Relaxed structures from a DFT study of C on O's site next to N on O's site in Al2O3 (R-3c)

They can include metastable forms, forms that only their symmetry keeps from distorting, and reference structures, such as a clean host or a free molecule. Many lattices were held, and may come from another functional. Learned potentials proposed many of the starting structures, and made any amorphous part.

A supercell with the defect (76 Al, 1 C, 1 N and 112 O atoms, net moment 1 μB), relaxed in HSE06:
190
Lattice="4.7596 10.9917 -4.3321 7.1393 -9.6178 -4.3321 -11.8989 -1.374 -4.3321" pbc="T T T"
Al -0.013 0.006 -11.065
Al -0.01 -2.734 -10.589
Al -2.408 1.366 -10.562
Al 2.363 1.374 -10.588
O -3.103 -2.87 -9.752
O 1.651 -2.833 -9.751
O 4.03 -1.25 -9.758
O 6.216 0.016 -9.777
O 4.032 1.271 -9.778
O -3.083 -5.4 -9.742
O -0.91 -4.124 -9.747
O -0.739 -1.259 -9.742
O -3.329 -0.01 -9.733
O 1.448 0.007 -9.746
O -0.745 1.26 -9.736
O -3.16 2.818 -9.67
O 1.64 2.859 -9.739
O -0.945 4.104 -9.735
O -3.118 5.372 -9.741
Al -4.742 -5.498 -8.9
Al 0.014 -5.492 -8.904
Al -2.394 -1.377 -8.894
Al 2.379 -1.357 -8.909
Al 7.137 -1.358 -8.917
Al -4.867 2.741 -8.904
Al -0.011 2.739 -8.89
Al 4.761 2.746 -8.921
Al -2.379 6.868 -8.91
Al -4.835 -0.101 -8.45
Al -4.767 -8.245 -8.404
Al -2.371 -4.127 -8.424
Al 2.395 -4.101 -8.408
Al -0.014 -0.003 -8.415
Al 4.755 0 -8.443
Al 9.515 0.003 -8.423
Al -2.393 4.11 -8.408
Al 2.371 4.118 -8.42
Al -4.759 8.256 -8.432
O -6.521 -0.201 -7.664
O -6.279 2.818 -7.692
O -3.844 -9.618 -7.574
O -6.426 -8.359 -7.553
O -1.686 -8.349 -7.572
O -4.034 -6.767 -7.566
O 0.758 -6.788 -7.632
O -6.218 -5.51 -7.572
O -1.444 -5.51 -7.586
O 3.317 -5.475 -7.559
O -4.024 -4.258 -7.582
O 0.736 -4.241 -7.575
O 5.515 -4.219 -7.567
O -6.419 -2.672 -7.585
O -1.636 -2.649 -7.581
O 3.114 -2.627 -7.581
O 7.877 -2.628 -7.58
O -3.833 -1.447 -7.597
O 0.922 -1.376 -7.584
O 5.681 -1.374 -7.598
O 10.439 -1.367 -7.578
O -1.659 -0.116 -7.57
O 3.104 -0.11 -7.596
O 7.861 -0.108 -7.59
O 0.72 1.485 -7.579
O 5.477 1.482 -7.608
O 10.235 1.485 -7.57
O -1.468 2.745 -7.553
O 3.293 2.742 -7.599
O 8.054 2.746 -7.578
O 0.722 4.012 -7.577
O 5.479 4.009 -7.607
O -6.412 5.636 -7.588
O -1.655 5.609 -7.577
O 3.104 5.612 -7.595
O -3.834 6.89 -7.586
O 0.921 6.872 -7.581
O -6.412 8.148 -7.581
O -1.648 8.14 -7.59
O -4.028 9.743 -7.593
O -4.03 4.043 -7.548
C -4.344 1.24 -7.138
Al -7.037 1.387 -6.822
Al 7.119 1.375 -6.752
Al 4.756 5.494 -6.761
Al -2.371 9.635 -6.765
Al -7.151 -6.872 -6.727
Al -2.392 -6.861 -6.724
Al 2.394 -6.868 -6.744
Al -4.766 -2.777 -6.742
Al 0.007 -2.753 -6.737
Al 4.765 -2.742 -6.736
Al 9.524 -2.748 -6.735
Al -2.361 1.369 -6.66
Al 2.371 1.369 -6.742
Al 0 5.503 -6.735
Al -4.771 5.563 -6.742
Al 2.395 -9.606 -6.29
Al -4.771 -5.514 -6.252
Al 0.001 -5.494 -6.257
Al -7.139 -1.372 -6.278
Al -2.365 -1.396 -6.255
Al 2.372 -1.376 -6.264
Al 7.144 -1.385 -6.269
Al -9.472 2.735 -6.269
Al 4.732 2.746 -6.28
Al -2.369 6.884 -6.258
Al 2.378 6.88 -6.263
Al 7.134 6.872 -6.266
Al 4.776 -5.502 -6.227
Al 0.005 2.759 -6.243
Al -4.576 2.952 -6.141
N -5.303 1.276 -5.935
O 6.375 2.623 -5.456
O 4.005 4.247 -5.463
O 4.033 -9.723 -5.418
O 1.653 -8.133 -5.435
O 6.422 -8.127 -5.387
O -0.921 -6.873 -5.432
O 3.842 -6.872 -5.403
O -3.114 -5.615 -5.413
O 1.652 -5.614 -5.426
O 6.426 -5.606 -5.389
O -5.488 -4.031 -5.413
O -0.729 -4.017 -5.417
O 4.038 -4.016 -5.407
O -3.297 -2.766 -5.414
O 1.464 -2.757 -5.422
O 6.224 -2.756 -5.417
O -8.062 -2.747 -5.42
O -10.247 -1.484 -5.413
O -5.477 -1.513 -5.434
O -0.71 -1.499 -5.414
O 4.021 -1.504 -5.428
O -7.831 0.13 -5.405
O 1.647 0.106 -5.421
O 6.386 0.083 -5.443
O -10.418 1.379 -5.412
O -0.886 1.384 -5.389
O 3.813 1.363 -5.444
O -7.787 2.613 -5.418
O 1.653 2.639 -5.415
O -5.477 4.3 -5.393
O -0.7 4.257 -5.398
O -3.29 5.519 -5.4
O 1.468 5.508 -5.414
O 6.204 5.516 -5.447
O -0.721 6.771 -5.418
O 4.026 6.778 -5.422
O 1.651 8.364 -5.418
O 6.41 8.361 -5.418
O 3.837 9.625 -5.408
O -2.987 0.061 -5.33
O -2.994 2.707 -5.311
Al 4.76 -8.247 -4.556
Al -2.38 -4.127 -4.573
Al 2.379 -4.127 -4.577
Al -9.521 -0.006 -4.585
Al -4.698 -0.003 -4.644
Al 0.011 -0.007 -4.564
Al 4.716 -0.028 -4.594
Al 2.387 4.121 -4.579
Al 4.76 8.263 -4.572
Al -2.322 4.179 -4.517
Al 2.378 -6.877 -4.096
Al 4.762 -2.768 -4.087
Al -4.755 -2.745 -4.099
Al -0.001 -2.748 -4.095
Al -7.228 1.369 -4.057
Al 2.385 1.377 -4.088
Al 0.034 5.508 -4.087
Al 4.731 5.542 -4.126
Al -2.338 1.397 -4.042
O 0.919 -4.123 -3.264
O -4.029 -1.257 -3.253
O -6.201 0.039 -3.318
O 3.264 -0.027 -3.257
O -4.012 1.275 -3.256
O 3.134 2.864 -3.257
O 3.109 5.394 -3.251
O 3.106 -5.396 -3.246
O -1.651 -2.856 -3.25
O 3.106 -2.874 -3.249
O 0.726 -1.269 -3.247
O -1.431 0.011 -3.216
O 0.743 1.267 -3.234
O -1.615 2.878 -3.194
O 0.943 4.126 -3.243
Al -2.375 -1.368 -2.407
Al 2.374 -1.384 -2.412
Al 0.032 2.758 -2.385
Al 0.002 0.008 -1.917
